Relaxed surfaces of Sc2AsTe (P63/mmc)

Miller indices refer to the conventional cell with roughly a = 4.0 Å, c = 13.1 Å. A slab's termination, or an adsorbate's site, needn't be the most stable one. Unless it was free, the lattice is the bulk crystal's, which may come from another functional.

A (10-10) slab (6 As, 12 Sc and 6 Te atoms), relaxed in r2SCAN+rVV10:
24
Lattice="3.9603 0 0 0 13.2968 0 0 0 26.3325" pbc="T T F"
Te 1.98 3.324 7.431
Sc 0 1.614 8.83
Sc 0 5.035 8.83
As 1.98 0.041 9.678
As 1.98 6.608 9.678
Sc 0 7.925 10.908
Sc 0 12.02 10.908
Te 0 3.324 11.102
Te 1.98 9.973 11.752
Sc 1.98 1.431 12.132
Sc 1.98 5.218 12.132
As 0 0 13.166
As 0 6.648 13.166
Sc 1.98 8.079 14.2
Sc 1.98 11.866 14.2
Te 1.98 3.324 14.581
Te 0 9.973 15.23
Sc 0 1.276 15.424
Sc 0 5.372 15.424
As 1.98 6.689 16.655
As 1.98 13.256 16.655
Sc 0 8.262 17.503
Sc 0 11.683 17.503
Te 1.98 9.973 18.901

A (10-11) slab (8 As, 16 Sc and 8 Te atoms), relaxed in r2SCAN+rVV10 with the first 15 atoms held:
32
Lattice="3.9603 0 0 1.9802 13.732 0 0 0 29.3721" pbc="T T F"
Te 1.98 8.229 11.959
As 3.96 4.724 12.236
Te 1.98 1.22 12.512
Sc 1.98 12.834 13.147
Sc 1.98 5.825 13.7
As 3.96 11.162 13.896
Sc 3.96 2.767 14.092
Sc 1.98 9.49 14.646
Te 3.96 7.372 15.28
As 1.98 3.868 15.557
Te 3.96 0.363 15.833
Sc 3.96 11.977 16.468
Sc 3.96 4.969 17.021
As 1.98 10.305 17.217
Sc 1.98 1.91 17.413
Sc 3.96 4.454 8.017
As 1.98 5.84 8.836
Te 3.96 1.869 9.008
Sc 3.96 13.621 10.05
Sc 3.96 6.603 10.479
As 1.98 11.918 10.477
Sc 1.98 3.637 10.691
Sc 3.96 10.385 11.435
Sc 3.96 8.673 17.927
Te 1.98 6.566 18.491
As 3.96 3.02 18.932
Te 3.96 13.203 19.226
Sc 1.98 11.158 19.677
Sc 1.98 4.305 20.197
As 3.96 9.463 20.589
Sc 1.98 7.72 21.076
Te 3.96 5.673 21.961

A (20-21) slab (14 As, 28 Sc and 14 Te atoms), relaxed in r2SCAN+rVV10 with the first 28 atoms held:
56
Lattice="3.9603 0 0 1.9802 26.8138 0 0 0 29.1146" pbc="T T F"
Sc 3.96 20.616 11.785
Sc 1.98 13.876 12.068
As 3.96 5.716 12.169
Sc 3.96 24.37 12.269
Sc 1.98 17.63 12.552
Te 1.98 2.273 12.877
As 3.96 12.31 13.019
Te 1.98 22.347 13.161
Sc 1.98 6.99 13.486
Sc 3.96 0.25 13.769
As 3.96 18.904 13.869
Sc 1.98 10.744 13.97
Sc 3.96 4.004 14.253
Te 1.98 15.461 14.578
As 3.96 25.498 14.72
Te 3.96 8.721 14.861
Sc 1.98 20.178 15.186
Sc 3.96 13.438 15.47
As 1.98 5.278 15.57
Sc 1.98 23.931 15.67
Sc 3.96 17.191 15.954
Te 3.96 1.835 16.279
As 1.98 11.871 16.421
Te 3.96 21.908 16.562
Sc 3.96 6.551 16.887
Sc 3.96 26.625 17.171
As 1.98 18.465 17.271
Sc 3.96 10.305 17.371
Te 1.98 16.41 7.713
Sc 3.96 4.908 8
As 1.98 6.374 8.648
Sc 3.96 14.489 8.836
Te 3.96 2.486 9.331
Sc 3.96 17.959 9.32
As 1.98 12.798 9.495
Sc 3.96 7.352 10.174
As 1.98 19.434 10.381
Sc 1.98 0.645 10.599
Sc 3.96 11.348 10.601
Sc 1.98 4.441 10.772
As 1.98 25.816 11.203
Te 1.98 9.236 11.297
Te 3.96 15.904 11.278
Sc 1.98 3.69 17.613
Te 3.96 14.983 18.063
Te 1.98 8.295 18.162
As 1.98 25.107 18.242
Sc 3.96 19.848 18.46
Sc 1.98 13.01 18.762
Sc 3.96 23.408 18.934
As 3.96 4.801 19.062
As 3.96 11.44 19.888
Te 1.98 21.447 20.04
Sc 1.98 6.274 20.138
Sc 1.98 9.77 20.584
Te 3.96 7.844 21.72

A (10-12) slab (8 As, 16 Sc and 8 Te atoms), relaxed in r2SCAN+rVV10:
32
Lattice="3.9603 0 0 0 14.9618 0 0 0 27.3891" pbc="T T F"
Sc 0 3.319 7.907
Te 0 0.604 8.395
As 1.98 4.441 9.025
As 0 11.718 9.119
Sc 1.98 13.449 9.058
Te 0 7.848 9.522
Sc 1.98 9.926 9.681
Sc 1.98 1.968 10.402
Sc 0 5.08 10.739
Te 1.98 14.256 11.755
Sc 0 12.03 11.894
As 0 2.719 12.105
As 1.98 10.254 12.277
Sc 0 8.427 12.419
Te 1.98 6.224 12.616
Sc 0 0.48 13.637
Sc 1.98 3.475 13.752
Te 0 12.693 14.773
Sc 1.98 10.49 14.97
As 0 8.663 15.112
As 1.98 1.236 15.284
Sc 1.98 6.887 15.495
Te 0 4.66 15.634
Sc 1.98 13.837 16.65
Sc 0 1.987 16.987
Sc 0 8.991 17.708
Te 1.98 11.069 17.867
Sc 0 5.468 18.331
As 1.98 7.198 18.27
As 0 14.476 18.364
Te 1.98 3.351 18.994
Sc 1.98 0.636 19.482
